Relaxed surfaces of MgCd3S4 (I-42m)

Miller indices refer to the conventional cell with roughly a = 5.8 Å, c = 11.6 Å. A slab's termination, or an adsorbate's site, needn't be the most stable one. Unless it was free, the lattice is the bulk crystal's, which may come from another functional.

A (110) slab (9 Cd, 3 Mg and 12 S atoms), relaxed in r2SCAN with the first 8 atoms held:
24
Lattice="7.1276 0 0 -2.3729 6.721 0 0 0 24.7312" pbc="T T F"
S 3.534 2.542 11.306
Cd 3.564 0 11.367
Cd -1.186 3.361 11.367
S -1.216 5.903 11.427
Mg 0 0 13.425
S -0.003 2.449 13.425
Cd 2.377 3.361 13.425
S 2.444 5.908 13.425
S -1.265 5.938 7.073
S 3.453 2.6 7.2
Cd 3.269 0.206 7.687
Cd 5.648 3.57 7.687
Cd -2.333 6.693 9.232
S 0.085 2.523 9.323
Mg 2.392 3.35 9.251
S 2.404 5.801 9.323
S -1.195 5.888 15.4
S 3.564 2.521 15.526
Cd -1.143 3.345 15.563
Cd 1.22 6.686 15.563
Cd 6.814 0.222 17.121
Mg 2.122 3.541 17.153
S 0.008 2.592 17.678
S 2.313 5.851 17.678

A (102) slab (15 Cd, 5 Mg and 20 S atoms), relaxed in r2SCAN:
40
Lattice="5.8215 0 0 0 16.4618 0 0 0 22.7249" pbc="T T F"
S 1.448 4.125 7.051
S 1.474 8.303 7.117
S 1.506 12.282 7.122
S 1.365 16.456 7.187
Mg 2.67 10.284 7.639
Cd 2.612 2.051 7.681
Cd 2.615 6.198 7.656
Cd 2.608 14.403 7.68
Cd 0.123 4.128 9.203
Cd 0.122 8.236 9.244
Cd 0.125 12.34 9.228
Mg 0.076 16.457 9.246
S 4.512 2.017 9.303
S 4.425 10.291 9.275
S 4.503 14.443 9.311
S 4.435 6.177 9.367
S 1.476 0.005 11.297
Cd 2.994 2.062 11.347
S 1.568 4.179 11.343
Mg 3.016 6.172 11.362
S 1.568 8.166 11.382
Cd 2.994 10.283 11.378
S 1.476 12.34 11.428
Cd 2.993 14.403 11.362
S 4.425 2.053 13.449
S 4.435 6.167 13.357
S 4.512 10.328 13.422
S 4.503 14.363 13.414
Cd 0.125 0.004 13.497
Cd 0.122 4.108 13.481
Cd 0.123 8.217 13.522
Mg 0.076 12.349 13.479
Cd 2.612 10.293 15.044
Cd 2.608 14.404 15.045
Mg 2.67 2.061 15.086
Cd 2.615 6.146 15.069
S 1.365 12.35 15.538
S 1.506 0.062 15.603
S 1.474 4.041 15.608
S 1.448 8.22 15.674

A (001) slab (9 Cd, 3 Mg and 12 S atoms), relaxed in r2SCAN:
24
Lattice="5.8215 0 0 0 5.8215 0 0 0 31.8363" pbc="T T F"
Cd 0 2.911 8.355
S 4.235 1.231 8.638
S 1.586 4.591 8.638
Mg 0 0 10.091
Cd 2.911 2.911 10.08
S 1.394 1.434 11.515
S 4.427 4.387 11.515
Cd 2.911 0 12.975
Cd 0 2.911 13.04
S 4.314 1.487 14.501
S 1.508 4.335 14.501
Cd 0 0 15.918
Mg 2.911 2.911 15.918
S 1.508 1.487 17.336
S 4.314 4.335 17.336
Cd 0 2.911 18.796
Cd 2.911 0 18.861
S 4.427 1.434 20.321
S 1.394 4.387 20.321
Mg 0 0 21.745
Cd 2.911 2.911 21.757
S 1.586 1.231 23.198
S 4.235 4.591 23.198
Cd 0 2.911 23.482
